Relaxed point defects in Pt3Cd7 (R3)

Each is one defect in a periodic cell, named by the atoms that it adds and removes. Nearby atoms may have rearranged, and its site needn't be the most stable one. Unless it was free, the lattice is the bulk crystal's, which may come from another functional.

One Pt vacancy (Cd35Pt14), relaxed in r2SCAN:
49
Lattice="-5.9135 -3.4141 9.005 0 6.8283 9.005 0 0 -27.0151" pbc="T T T"
Cd -0.02 0.036 -24.363
Cd -0.888 2.44 -20.609
Pt -2.662 0.531 -19.807
Cd -4.274 -1.69 -18.927
Cd -2.318 0.57 -17.115
Cd -1.551 4.847 -17.026
Pt -4.123 -1.409 -16.206
Cd -0.849 2.483 -15.259
Pt -2.649 0.535 -14.427
Cd -4.212 -1.663 -13.491
Cd -3.354 2.982 -13.438
Pt -5.044 0.86 -12.603
Cd -2.314 0.59 -11.739
Cd -1.632 4.879 -11.674
Pt -4.12 -1.33 -10.775
Cd -5.894 -3.379 -10.019
Cd -0.865 2.459 -9.867
Cd -5.217 1.137 -9.817
Pt -2.592 0.556 -9.039
Cd -4.324 -1.442 -8.059
Cd -3.4 2.94 -8.041
Cd -2.413 0.543 -6.355
Cd -1.639 4.842 -6.245
Pt -4.147 -1.398 -5.375
Cd -5.263 1.112 -4.656
Cd -0.004 6.824 -4.639
Cd -0.918 2.426 -4.451
Pt -2.713 0.557 -3.642
Cd -0.029 0.001 -2.839
Cd -4.259 -1.679 -2.685
Cd -3.363 3.013 -2.621
Pt -5.028 0.89 -1.843
Cd -2.324 0.575 -0.931
Cd -1.661 4.83 -0.794
Pt -4.108 -1.372 0.009
Cd -5.217 1.123 0.865
Cd -0.89 2.425 0.956
Pt -2.639 0.528 1.789
Cd -4.204 -1.687 2.692
Cd -3.374 2.994 2.733
Pt -5.038 0.841 3.582
Cd -2.353 0.593 4.503
Cd -1.662 4.838 4.592
Pt -4.148 -1.381 5.391
Cd -5.241 1.122 6.287
Cd -3.33 2.985 8.21
Pt -5.032 0.846 8.995
Cd -5.881 3.42 9.777
Cd -5.239 1.099 11.698
